Relaxed structures: Ibam SiS2(010) on P63mc InN(10-10)

2 cells of SiS2(010) on 3 of InN(10-10), with [100] along [0001]; the film is strained by +2.6% and −3.9% in the plane and +0.6% along its normal. The learned potential PET-MAD placed the film on the substrate, for up to three pairs of terminations. DFT then relaxed up to 6 Å on each side of the interface, with the rest of the substrate held and the rest of the film rigid, and the same atoms of each slab alone.

The interface (48 In, 48 N, 32 S and 16 Si atoms), relaxed in r2SCAN+rVV10:
144
Lattice="0 5.723 0 -10.6212 0 0 0 0 56" pbc="T T F"
N -8.852 3.538 7.116
N -5.312 3.538 7.116
N -1.771 3.538 7.116
In -8.853 5.551 7.404
In -5.313 5.551 7.404
In -1.772 5.551 7.404
In -7.081 2.881 8.046
In -3.54 2.881 8.046
In 0 2.881 8.046
N -7.083 0.724 8.13
N -3.542 0.724 8.13
N -0.002 0.724 8.13
N -7.081 3.559 10.164
N -3.541 3.559 10.164
N -0.001 3.559 10.164
In -7.082 5.714 10.232
In -3.542 5.714 10.232
In -0.001 5.714 10.232
N -8.852 0.715 11.192
N -5.312 0.715 11.192
N -1.772 0.715 11.192
In -8.851 2.888 11.181
In -5.311 2.888 11.181
In -1.771 2.888 11.181
In -8.851 0.011 13.237
In -5.311 0.011 13.237
In -1.77 0.011 13.237
N -8.851 3.566 13.237
N -5.311 3.566 13.237
N -1.77 3.566 13.237
N -7.081 0.705 14.259
N -3.54 0.705 14.259
N 0 0.705 14.259
In -7.081 2.872 14.259
In -3.54 2.872 14.259
In 0 2.872 14.259
In -7.081 0.011 16.303
In -3.54 0.011 16.303
In 0 0.011 16.303
N -7.081 3.566 16.303
N -3.54 3.566 16.303
N 0 3.566 16.303
N -8.851 0.705 17.325
N -5.311 0.705 17.325
N -1.77 0.705 17.325
In -8.851 2.872 17.325
In -5.311 2.872 17.325
In -1.77 2.872 17.325
In -8.851 0.011 19.369
In -5.311 0.011 19.369
In -1.77 0.011 19.369
N -8.851 3.566 19.369
N -5.311 3.566 19.369
N -1.77 3.566 19.369
N -7.081 0.705 20.391
N -3.54 0.705 20.391
N 0 0.705 20.391
In -7.081 2.872 20.391
In -3.54 2.872 20.391
In 0 2.872 20.391
In -7.081 0.011 22.435
In -3.54 0.011 22.435
In 0 0.011 22.435
N -7.081 3.566 22.435
N -3.54 3.566 22.435
N 0 3.566 22.435
N -8.851 0.705 23.457
N -5.311 0.705 23.457
N -1.77 0.705 23.457
In -8.851 2.872 23.457
In -5.311 2.872 23.457
In -1.77 2.872 23.457
In -8.852 0.026 25.511
In -5.31 0.026 25.511
In -1.77 0.031 25.512
N -8.85 3.577 25.502
N -5.311 3.577 25.502
N -1.77 3.583 25.498
N -7.081 0.699 26.523
N -3.541 0.708 26.523
N 0.001 0.708 26.523
In -7.081 2.855 26.476
In -3.538 2.865 26.476
In -0.003 2.865 26.476
In -10.618 0.04 28.63
In -7.081 0.011 28.626
In -3.544 0.04 28.629
N -10.619 3.603 28.556
N -7.081 3.574 28.568
N -3.544 3.603 28.556
In -8.859 2.709 29.331
In -5.304 2.708 29.332
In -1.771 2.76 29.353
N -8.843 0.665 29.585
N -5.319 0.664 29.584
N -1.771 0.723 29.567
S -1.788 4.605 31.862
S -9.589 2.467 32.249
S -7.096 5.03 32.181
S -4.606 2.465 32.251
Si -3.108 3.616 33.218
Si -0.465 3.618 33.216
Si -8.423 3.877 33.371
Si -5.771 3.876 33.372
S -1.785 2.434 34.388
S -9.928 4.996 34.355
S -4.266 4.995 34.357
S -7.098 2.822 34.651
S -9.754 2.169 36.946
S -4.443 2.169 36.946
S -7.098 5.512 36.948
S -1.788 5.512 36.948
Si -8.426 0.98 38.091
Si -5.77 0.978 38.092
Si -3.115 0.98 38.091
Si -0.459 0.978 38.092
S -7.097 2.168 39.237
S -1.787 2.168 39.237
S -9.752 5.511 39.236
S -4.442 5.511 39.236
S -9.754 2.65 41.722
S -4.443 2.65 41.722
S -7.098 5.03 41.72
S -1.788 5.03 41.72
Si -8.425 3.839 42.866
Si -5.77 3.842 42.866
Si -3.114 3.839 42.866
Si -0.46 3.842 42.866
S -7.097 2.65 44.011
S -1.786 2.65 44.011
S -9.752 5.029 44.011
S -4.442 5.029 44.011
S -9.757 2.158 46.558
S -4.447 2.158 46.558
S -7.101 5.523 46.557
S -1.79 5.523 46.557
Si -8.428 0.978 47.713
Si -5.774 0.978 47.715
Si -3.118 0.978 47.713
Si -0.463 0.978 47.715
S -7.102 2.149 48.88
S -1.792 2.149 48.88
S -9.756 5.524 48.876
S -4.445 5.524 48.876

The strained slab of Ibam SiS2(010) alone (32 S and 16 Si atoms), relaxed in r2SCAN+rVV10:
48
Lattice="0 5.723 0 -10.6212 0 0 0 0 30.24" pbc="T T F"
S -1.797 4.722 6.589
S -9.566 2.635 6.822
S -4.641 2.623 6.833
S -7.1 5.192 7.045
Si -3.124 3.67 7.869
Si -0.462 3.674 7.863
Si -8.435 3.918 8.091
Si -5.772 3.913 8.095
S -1.788 2.421 8.946
S -9.951 4.972 9.116
S -4.256 4.966 9.124
S -7.106 2.813 9.32
S -9.756 2.167 11.717
S -4.446 2.167 11.717
S -7.101 5.511 11.719
S -1.79 5.511 11.719
Si -8.428 0.979 12.862
Si -5.772 0.976 12.863
Si -3.118 0.979 12.862
Si -0.462 0.976 12.863
S -7.1 2.167 14.008
S -1.789 2.167 14.008
S -9.755 5.51 14.007
S -4.444 5.51 14.007
S -9.756 2.649 16.493
S -4.446 2.649 16.493
S -7.101 5.029 16.491
S -1.79 5.029 16.491
Si -8.427 3.838 17.637
Si -5.773 3.841 17.636
Si -3.117 3.838 17.637
Si -0.462 3.841 17.636
S -7.1 2.648 18.781
S -1.789 2.648 18.781
S -9.755 5.028 18.782
S -4.444 5.028 18.782
S -9.76 2.156 21.329
S -4.449 2.156 21.329
S -7.103 5.522 21.328
S -1.792 5.522 21.328
Si -8.431 0.977 22.484
Si -5.776 0.977 22.486
Si -3.12 0.977 22.484
Si -0.465 0.977 22.486
S -9.758 5.523 23.647
S -4.448 5.523 23.647
S -7.105 2.147 23.651
S -1.794 2.147 23.651
